Relaxed structures from a DFT study of CH3NHCH adsorbed on Co(0001)

They can include metastable forms and reference structures, such as a clean host or a free molecule. Learned potentials proposed many of the starting structures, and made any amorphous part.

A slab (C2Co64H5N, net moment 102.9 μB), relaxed in rev-vdW-DF2 with the first 32 atoms held:
72
Lattice="9.913 0 0 -4.9565 8.5849 0 0 0 22.5" pbc="T T F"
Co 0 1.431 6
Co 2.478 1.431 6
Co 4.957 1.431 6
Co 7.435 1.431 6
Co -1.239 3.577 6
Co 1.239 3.577 6
Co 3.717 3.577 6
Co 6.196 3.577 6
Co -2.478 5.723 6
Co 0 5.723 6
Co 2.478 5.723 6
Co 4.957 5.723 6
Co -3.717 7.87 6
Co -1.239 7.87 6
Co 1.239 7.87 6
Co 3.717 7.87 6
Co 1.239 0.715 8.001
Co 3.717 0.715 8.001
Co 6.196 0.715 8.001
Co 8.674 0.715 8.001
Co 0 2.862 8.001
Co 2.478 2.862 8.001
Co 4.957 2.862 8.001
Co 7.435 2.862 8.001
Co -1.239 5.008 8.001
Co 1.239 5.008 8.001
Co 3.717 5.008 8.001
Co 6.196 5.008 8.001
Co -2.478 7.154 8.001
Co 0 7.154 8.001
Co 2.478 7.154 8.001
Co 4.957 7.154 8.001
Co 0.01 1.428 10.038
Co 2.495 1.423 10.033
Co 7.44 1.423 10.039
Co -1.23 3.576 10.03
Co 1.244 3.576 10.031
Co -2.471 5.721 10.035
Co 0.008 5.719 10.038
Co 2.487 5.72 10.037
Co 4.967 5.723 10.033
Co -3.708 7.868 10.035
Co -1.229 7.874 10.035
Co 1.245 7.868 10.04
Co 3.726 7.867 10.036
Co 4.957 1.432 10.054
Co 3.74 3.567 10.055
Co 6.191 3.566 10.05
Co 2.447 2.872 11.945
Co 1.251 0.716 11.977
Co 6.242 0.711 12.01
Co 8.69 0.711 11.977
Co 0.007 2.858 11.981
Co 7.476 2.878 11.959
Co -1.237 5.007 11.979
Co 1.25 5.005 11.982
Co 3.716 5.022 11.966
Co 6.207 5.023 11.968
Co -0.002 7.12 11.965
Co 2.489 7.148 11.974
Co -2.472 7.157 11.979
Co 4.965 7.155 11.977
Co 3.682 0.685 12.058
Co 4.977 2.9 12.096
C 4.89 1.323 13.364
H 5.752 0.692 13.798
N 4.742 2.505 14.122
H 3.773 2.741 14.353
H 6.727 2.713 14.767
C 5.714 2.886 15.155
H 5.6 3.956 15.373
H 5.559 2.297 16.073

A slab (C2Co64H5N, net moment 103 μB), relaxed in rev-vdW-DF2 with the first 32 atoms held:
72
Lattice="9.913 0 0 -4.9565 8.5849 0 0 0 22.5" pbc="T T F"
Co 0 1.431 6
Co 2.478 1.431 6
Co 4.957 1.431 6
Co 7.435 1.431 6
Co -1.239 3.577 6
Co 1.239 3.577 6
Co 3.717 3.577 6
Co 6.196 3.577 6
Co -2.478 5.723 6
Co 0 5.723 6
Co 2.478 5.723 6
Co 4.957 5.723 6
Co -3.717 7.87 6
Co -1.239 7.87 6
Co 1.239 7.87 6
Co 3.717 7.87 6
Co 1.239 0.715 8.001
Co 3.717 0.715 8.001
Co 6.196 0.715 8.001
Co 8.674 0.715 8.001
Co 0 2.862 8.001
Co 2.478 2.862 8.001
Co 4.957 2.862 8.001
Co 7.435 2.862 8.001
Co -1.239 5.008 8.001
Co 1.239 5.008 8.001
Co 3.717 5.008 8.001
Co 6.196 5.008 8.001
Co -2.478 7.154 8.001
Co 0 7.154 8.001
Co 2.478 7.154 8.001
Co 4.957 7.154 8.001
Co 0.005 1.427 10.036
Co 2.484 1.427 10.034
Co 4.961 1.422 10.03
Co 7.44 1.428 10.037
Co -1.234 3.573 10.036
Co 1.241 3.573 10.032
Co 6.202 3.583 10.033
Co -2.479 5.718 10.036
Co 0.006 5.72 10.036
Co -3.714 7.861 10.041
Co -1.233 7.867 10.039
Co 1.242 7.865 10.033
Co 3.728 7.864 10.041
Co 3.722 3.59 10.052
Co 2.496 5.713 10.05
Co 4.962 5.711 10.055
Co 4.968 2.822 11.943
Co 1.244 0.72 11.97
Co 3.718 0.718 11.981
Co 6.199 0.715 11.982
Co 8.672 0.723 11.976
Co 2.471 2.846 11.964
Co 0 2.858 11.978
Co 7.434 2.864 11.978
Co -1.24 5.003 11.98
Co 1.223 5.001 11.969
Co 0.004 7.148 11.981
Co -2.445 7.16 11.966
Co 2.447 7.173 11.961
Co 4.942 7.187 12.013
Co 3.678 4.997 12.094
Co 6.244 4.984 12.06
C 5.081 5.712 13.367
H 5.188 6.77 13.81
N 4.133 4.982 14.116
H 4.421 4.028 14.345
H 2.949 6.587 14.768
C 3.308 5.622 15.15
H 2.441 4.983 15.361
H 3.893 5.78 16.071

A slab (C2Co64H5N, net moment 102.9 μB), relaxed in rev-vdW-DF2 with the first 32 atoms held:
72
Lattice="9.913 0 0 -4.9565 8.5849 0 0 0 22.5" pbc="T T F"
Co 0 1.431 6
Co 2.478 1.431 6
Co 4.957 1.431 6
Co 7.435 1.431 6
Co -1.239 3.577 6
Co 1.239 3.577 6
Co 3.717 3.577 6
Co 6.196 3.577 6
Co -2.478 5.723 6
Co 0 5.723 6
Co 2.478 5.723 6
Co 4.957 5.723 6
Co -3.717 7.87 6
Co -1.239 7.87 6
Co 1.239 7.87 6
Co 3.717 7.87 6
Co 1.239 0.715 8.001
Co 3.717 0.715 8.001
Co 6.196 0.715 8.001
Co 8.674 0.715 8.001
Co 0 2.862 8.001
Co 2.478 2.862 8.001
Co 4.957 2.862 8.001
Co 7.435 2.862 8.001
Co -1.239 5.008 8.001
Co 1.239 5.008 8.001
Co 3.717 5.008 8.001
Co 6.196 5.008 8.001
Co -2.478 7.154 8.001
Co 0 7.154 8.001
Co 2.478 7.154 8.001
Co 4.957 7.154 8.001
Co 0.007 1.431 10.035
Co 2.484 1.428 10.035
Co 4.963 1.424 10.041
Co 7.441 1.427 10.038
Co -1.233 3.575 10.036
Co 1.247 3.576 10.035
Co 3.729 3.58 10.035
Co 6.196 3.578 10.038
Co -2.475 5.719 10.034
Co 0.007 5.719 10.041
Co 2.489 5.719 10.036
Co -3.72 7.858 10.042
Co -1.23 7.869 10.036
Co 1.244 7.869 10.037
Co 3.736 7.86 10.046
Co 4.961 5.728 10.07
Co 1.246 0.727 11.966
Co 3.716 0.713 11.98
Co 6.206 0.711 11.986
Co 8.674 0.726 11.971
Co 4.96 2.83 11.963
Co 0.005 2.868 11.978
Co 2.482 2.863 11.974
Co 7.438 2.864 11.975
Co -1.247 5.006 11.979
Co 1.257 5.008 11.98
Co 6.207 4.987 12.044
Co 0.006 7.146 11.986
Co -2.45 7.155 11.958
Co 2.461 7.158 11.955
Co 3.71 4.972 12.052
Co 4.97 7.199 12.076
C 4.945 5.285 13.487
N 4.918 6.654 14.012
H 5.072 4.529 14.288
H 3.992 6.882 14.393
H -2.964 6.805 14.549
C -3.95 6.996 14.997
H -4.028 8.061 15.253
H 5.856 6.378 15.906

A slab (C2Co64H5N, net moment 103.1 μB), relaxed in rev-vdW-DF2 with the first 32 atoms held:
72
Lattice="9.913 0 0 -4.9565 8.5849 0 0 0 22.5" pbc="T T F"
Co 0 1.431 6
Co 2.478 1.431 6
Co 4.957 1.431 6
Co 7.435 1.431 6
Co -1.239 3.577 6
Co 1.239 3.577 6
Co 3.717 3.577 6
Co 6.196 3.577 6
Co -2.478 5.723 6
Co 0 5.723 6
Co 2.478 5.723 6
Co 4.957 5.723 6
Co -3.717 7.87 6
Co -1.239 7.87 6
Co 1.239 7.87 6
Co 3.717 7.87 6
Co 1.239 0.715 8.001
Co 3.717 0.715 8.001
Co 6.196 0.715 8.001
Co 8.674 0.715 8.001
Co 0 2.862 8.001
Co 2.478 2.862 8.001
Co 4.957 2.862 8.001
Co 7.435 2.862 8.001
Co -1.239 5.008 8.001
Co 1.239 5.008 8.001
Co 3.717 5.008 8.001
Co 6.196 5.008 8.001
Co -2.478 7.154 8.001
Co 0 7.154 8.001
Co 2.478 7.154 8.001
Co 4.957 7.154 8.001
Co 0.001 1.424 10.027
Co 2.488 1.427 10.024
Co 4.965 1.425 10.037
Co 7.441 1.426 10.042
Co -1.232 3.57 10.031
Co 1.249 3.572 10.038
Co 3.726 3.572 10.032
Co 6.207 3.578 10.037
Co 0.011 5.718 10.03
Co 2.484 5.724 10.033
Co -1.243 7.855 10.048
Co 1.247 7.867 10.039
Co 3.726 7.868 10.022
Co -2.469 5.727 10.056
Co 4.961 5.725 10.053
Co -3.708 7.85 10.068
Co 1.232 0.749 11.944
Co 3.731 0.726 11.963
Co 6.206 0.711 11.983
Co 8.687 0.706 11.978
Co 0.007 2.857 11.977
Co 2.486 2.854 11.978
Co 4.96 2.853 11.97
Co 7.448 2.853 11.977
Co -1.199 4.981 11.961
Co 1.245 5.003 11.977
Co 3.691 4.992 11.966
Co 6.205 4.983 12.015
Co 0.026 7.148 11.971
Co 2.493 7.15 11.976
Co -2.435 7.161 12.099
Co 4.939 7.158 12.065
C 6.079 6.459 13.409
H 5.993 5.413 13.861
N -2.87 7.204 14.127
H -3.147 8.165 14.341
H -1.666 5.615 14.784
C -2.033 6.58 15.16
H -1.17 7.227 15.36
H -2.609 6.423 16.087

A slab (C2Co64H5N, net moment 102.8 μB), relaxed in rev-vdW-DF2 with the first 32 atoms held:
72
Lattice="9.913 0 0 -4.9565 8.5849 0 0 0 22.5" pbc="T T F"
Co 0 1.431 6
Co 2.478 1.431 6
Co 4.957 1.431 6
Co 7.435 1.431 6
Co -1.239 3.577 6
Co 1.239 3.577 6
Co 3.717 3.577 6
Co 6.196 3.577 6
Co -2.478 5.723 6
Co 0 5.723 6
Co 2.478 5.723 6
Co 4.957 5.723 6
Co -3.717 7.87 6
Co -1.239 7.87 6
Co 1.239 7.87 6
Co 3.717 7.87 6
Co 1.239 0.715 8.001
Co 3.717 0.715 8.001
Co 6.196 0.715 8.001
Co 8.674 0.715 8.001
Co 0 2.862 8.001
Co 2.478 2.862 8.001
Co 4.957 2.862 8.001
Co 7.435 2.862 8.001
Co -1.239 5.008 8.001
Co 1.239 5.008 8.001
Co 3.717 5.008 8.001
Co 6.196 5.008 8.001
Co -2.478 7.154 8.001
Co 0 7.154 8.001
Co 2.478 7.154 8.001
Co 4.957 7.154 8.001
Co 0.01 1.429 10.035
Co 2.489 1.429 10.035
Co 4.967 1.436 10.037
Co 7.441 1.431 10.039
Co -1.234 3.569 10.036
Co 1.249 3.574 10.036
Co 3.735 3.57 10.036
Co 0.009 5.723 10.03
Co 2.485 5.722 10.031
Co -3.706 7.869 10.033
Co -1.232 7.867 10.036
Co 1.246 7.866 10.037
Co 3.726 7.867 10.034
Co 6.196 3.58 10.05
Co -2.485 5.712 10.052
Co 4.979 5.712 10.056
Co 3.689 5.016 11.95
Co 1.248 0.717 11.976
Co 3.723 0.717 11.979
Co 6.194 0.681 11.965
Co 8.685 0.71 11.973
Co 0.017 2.859 11.977
Co 2.488 2.86 11.975
Co 7.485 2.858 12.009
Co -1.198 5.025 11.958
Co 1.244 5.005 11.978
Co -2.467 7.168 11.972
Co 0.002 7.153 11.979
Co 2.488 7.154 11.976
Co 4.958 7.173 11.961
Co 4.918 2.828 12.06
Co 6.209 5.049 12.106
C 6.152 3.462 13.338
H 7.033 2.793 13.724
N 6.067 4.642 14.123
H 3.978 4.657 14.354
H 6.931 4.871 14.627
C 4.872 4.955 14.922
H 4.836 6.035 15.117
H 4.891 4.394 15.871
